Relaxed structures: Ti5Ge3 on AlGaAs2(001)

The contact is strained to fit the semiconductor's face, in one or more orientations, and the learned potential PET-MAD chose the terminations. DFT then relaxed each cell, with the semiconductor's middle held.

A periodic cell with two interfaces (Al20As46Ga20Ge24Ti49), relaxed in r2SCAN:
159
Lattice="4.0147 8.0294 0 -8.0294 4.0147 0 -0.9379 1.3367 38.0916" pbc="T T T"
As -6.022 4.015 0
As -2.007 4.015 0
As 2.007 4.015 0
As -2.007 8.029 0
As 2.007 8.029 0
Al -2.007 2.007 1.411
Al -6.022 6.022 1.411
Al -2.007 6.022 1.411
Al 2.007 6.022 1.411
Al -2.007 10.037 1.411
As 0 2.007 2.822
As -4.015 6.022 2.822
As 0 6.022 2.822
As -4.015 10.037 2.822
As 0 10.037 2.822
Ga -4.015 4.015 4.245
Ga 0 4.015 4.245
Ga -4.015 8.029 4.245
Ga 0 8.029 4.245
Ga -4.015 12.044 4.245
As -6.033 7.957 5.641
As 2.009 8.068 5.622
As -6.009 4.014 5.709
As -2.018 4.068 5.692
As -1.999 8.01 5.662
Al 1.93 6.01 6.92
Al -1.945 2.034 7.056
Al -1.933 9.994 7.088
Al -6.023 6.008 7.184
Al -2.063 6.072 7.178
As -4.097 9.945 8.246
As 0.024 6.015 8.444
As 0.121 10.023 8.539
As -0.017 2.119 8.576
As -4.048 6.151 8.692
Ga -3.959 11.954 9.631
Ga 0.345 7.942 9.93
Ga -3.846 4.056 10.049
Ga -4.725 8.352 10.019
Ga 0.375 4.166 10.084
As -2.018 10.881 10.707
As 2.517 7.072 11.44
As -1.564 7.244 11.55
As -6.263 5.772 11.669
Ti -3.889 6.433 11.859
As -2.483 2.41 12.096
Ti -6.203 8.414 12.264
Ti -1.483 4.687 12.49
Ti -2.819 9.363 12.478
Ti -4.644 3.625 12.641
Ti 0.492 8.266 12.695
Ti -0.411 1.23 12.788
Ge 0.376 5.882 13.886
Ti -5.242 10.644 13.996
Ge -2.888 11.509 13.971
Ge -4.386 8.068 14.095
Ge -3.381 5.144 14.23
Ti -5.892 5.947 14.207
Ti -1.886 7.269 14.172
Ge -0.086 3.199 14.521
Ge -0.874 9.629 14.517
Ti -2.526 2.526 14.906
Ti -1.269 5.232 15.75
Ti 0.749 7.623 15.742
Ti -5.148 3.938 15.775
Ti -8.225 4.627 15.795
Ti -6.208 8.594 15.83
Ti -3.232 9.579 15.841
Ti -3.888 6.594 16.438
Ge -6.288 6.057 16.884
Ge -1.641 7.604 16.866
Ge -3.028 4.037 17.234
Ti -0.525 3.279 17.271
Ti -0.567 9.954 17.267
Ge 1.926 9.208 17.363
Ge 0.481 5.648 17.745
Ge -2.792 11.239 17.757
Ti -5.251 10.69 18.064
Ti -7.913 5.35 18.849
Ti -5.872 7.663 18.848
Ti 0.087 8.013 18.837
Ti -2.94 8.648 18.837
Ti -4.892 4.717 18.875
Ti -1.951 5.696 18.866
Ti -2.571 2.662 19.559
Ge -0.303 3.707 19.94
Ge -0.998 10.156 19.933
Ge 2.278 8.18 20.294
Ti 0.743 6.063 20.402
Ti -3.247 11.418 20.401
Ge -4.783 9.289 20.486
Ge -1.503 7.31 20.837
Ge -6.22 5.736 20.863
Ti -3.934 6.742 21.205
Ti -4.574 3.748 21.878
Ti -1.652 4.701 21.905
Ti -2.588 9.466 21.939
Ti -0.647 1.77 21.962
Ti -6.636 8.108 21.955
Ti 0.44 8.819 21.963
Ti -5.302 10.823 22.666
Ge 0.271 6.23 23.052
Ge -2.981 11.823 23.087
Ge -4.424 8.269 23.348
Ti -5.991 6.149 23.539
Ti -1.951 7.47 23.488
Ge -3.495 5.32 23.567
Ge -0.298 3.408 23.89
Ge -0.855 9.874 23.872
Ti -2.678 2.863 24.5
Ti -8.396 5.016 24.961
Ti -6.352 8.701 24.968
Ti -1.287 5.515 25.119
Ti 0.537 7.828 25.117
Ti -3.143 9.852 25.077
Ti -5.353 4.097 25.185
As -5.28 10.852 25.328
Ti -4.016 6.891 25.652
As -1.772 7.944 26.099
As -6.475 6.149 26.228
As -3.197 4.616 26.611
Ti -0.704 3.394 26.795
As 1.674 9.469 26.755
As 0.469 5.608 27.059
Al -5.582 8.054 27.553
Al -2.866 11.193 27.651
Al -3.027 7.097 28.182
Al 1.07 7.573 28.322
Al -2.955 3.169 28.556
As -4.791 11.361 29.418
As -0.736 3.34 29.505
As -5.137 3.281 29.553
As -1 7.405 29.618
As -4.897 7.424 29.768
Ga -0.909 1.33 30.903
Ga -5.009 5.287 31.018
Ga -0.914 5.323 30.963
Ga -4.928 9.472 31.041
Ga -1.01 9.371 31.073
As -7.001 5.343 32.429
As -2.946 5.343 32.389
As 1.067 5.371 32.423
As 1.087 9.358 32.381
As -2.971 9.383 32.487
Al -2.945 3.344 33.836
Al -6.96 7.359 33.836
Al -2.945 7.359 33.836
Al 1.069 7.359 33.836
Al -2.945 11.373 33.836
As -4.953 3.344 35.247
As -0.938 3.344 35.247
As -4.953 7.359 35.247
As -0.938 7.359 35.247
As -4.953 11.373 35.247
Ga -0.938 1.337 36.669
Ga -4.953 5.351 36.669
Ga -0.938 5.351 36.669
Ga -4.953 9.366 36.669
Ga -0.938 9.366 36.669

A periodic cell with two interfaces (Al16As36Ga16Ge18Ti38), relaxed in r2SCAN:
124
Lattice="-8.0294 0 0 -4.0147 -8.0294 0 -0.4064 -3.3711 37.5424" pbc="T T T"
As -6.022 -4.015 0
As -2.007 -4.015 0
As -6.022 0 0
As -2.007 0 0
Al -10.037 -6.022 1.411
Al -6.022 -6.022 1.411
Al -6.022 -2.007 1.411
Al -2.007 -2.007 1.411
As -8.029 -6.022 2.822
As -4.015 -6.022 2.822
As -8.029 -2.007 2.822
As -4.015 -2.007 2.822
Ga -8.029 -8.029 4.245
Ga -4.015 -8.029 4.245
Ga -8.029 -4.015 4.245
Ga -4.015 -4.015 4.245
As -10.059 -8.087 5.636
As -5.989 -7.968 5.657
As -5.997 -4.019 5.691
As -2.031 -3.986 5.697
Al -10.183 -6.085 7.019
Al -5.999 -2.031 7.125
Al -1.927 -1.906 7.089
Al -5.885 -5.993 7.154
As -8.089 -6.291 8.208
As -3.941 -1.908 8.535
As -7.965 -1.768 8.558
As -3.951 -6.146 8.788
Ga -8.331 -4.077 9.009
Ga -3.132 -3.942 9.558
Ga -8.284 -8.108 10.145
Ti -9.446 -5.834 10.684
Ga -10.865 -8.343 11.049
As -6.95 -4.861 11.203
Ti -8.591 -2.713 11.242
As -5.471 -8.377 11.588
Ti -4.521 -5.946 11.678
As -2.862 -3.96 12.114
As -4.437 -1.289 12.418
Ti -7.458 -7.093 12.599
Ti -5.563 -3.341 12.761
Ge -10.113 -6.635 13.226
Ti -8.522 -4.453 13.272
Ti -2.267 -1.981 13.625
Ge -7.602 -2.015 13.709
Ti -4.496 -7.579 13.951
Ge -6.04 -5.504 14.163
Ti -3.516 -4.765 14.648
Ti -9.46 -8.884 14.731
Ge -6.879 -8.123 15.274
Ti -8.512 -6.033 15.317
Ti -6.667 -3.605 15.704
Ge -1.407 -3.568 15.657
Ti -4.486 -9.163 16.049
Ge -10.948 -7.054 16.114
Ti -5.405 -6.316 16.722
Ti -3.563 -2.445 16.685
Ti -8.524 -7.625 17.348
Ge -6.088 -1.714 17.292
Ge -7.564 -5.188 17.72
Ti -2.323 -5.159 17.677
Ge -6.091 -8.648 18.138
Ti -8.524 -2.743 18.062
Ti -3.578 -7.917 18.73
Ti -5.435 -4.026 18.716
Ge -2.922 -3.291 19.287
Ti -8.508 -9.189 19.381
Ge -9.478 -6.747 19.709
Ti -6.682 -6.772 19.765
Ti -8.516 -4.309 20.084
Ge -6.933 -2.205 20.153
Ti -3.61 -5.61 20.715
Ti -5.436 -9.509 20.755
Ge -6.11 -4.884 21.381
Ti -4.517 -2.776 21.371
Ti -10.377 -8.338 21.721
Ge -7.571 -8.374 21.787
Ti -8.542 -5.919 22.099
Ge -2.098 -3.79 22.172
Ti -5.475 -7.243 22.834
Ti -7.619 -2.99 22.775
Ge -3.002 -6.46 23.25
Ti -4.487 -4.342 23.469
Ge -9.403 -9.863 23.678
Ti -6.629 -9.954 23.86
Ti -8.513 -7.459 24.137
Ge -6.926 -5.364 24.144
Ti -11.474 -8.663 24.724
Ti -1.577 -4.79 24.659
As -0.544 -2.703 25.449
As -6.249 -7.891 25.505
Ti -4.552 -5.949 25.635
Ti -6.153 -3.421 25.586
As -3.603 -3.517 25.92
Ti -8.516 -9.146 26.134
As -10.107 -7.03 26.186
Al -6.165 -9.739 27.357
Al -10.531 -10.011 27.743
Al -2.407 -5.126 27.682
Al -6.451 -4.876 27.689
As -8.364 -9.362 28.91
As -4.441 -5.439 29.016
As -4.447 -9.414 29.072
As -8.428 -5.335 29.067
Ga -8.449 -7.407 30.398
Ga -4.396 -3.343 30.37
Ga -4.424 -7.399 30.483
Ga -8.445 -3.367 30.525
As -10.43 -7.395 31.868
As -6.452 -7.384 31.863
As -6.388 -3.362 31.861
As -2.443 -3.372 31.885
Al -10.443 -9.393 33.287
Al -6.428 -9.393 33.287
Al -6.428 -5.378 33.287
Al -2.414 -5.378 33.287
As -8.436 -9.393 34.698
As -4.421 -9.393 34.698
As -8.436 -5.378 34.698
As -4.421 -5.378 34.698
Ga -8.436 -7.386 36.12
Ga -4.421 -7.386 36.12
Ga -8.436 -3.371 36.12
Ga -4.421 -3.371 36.12
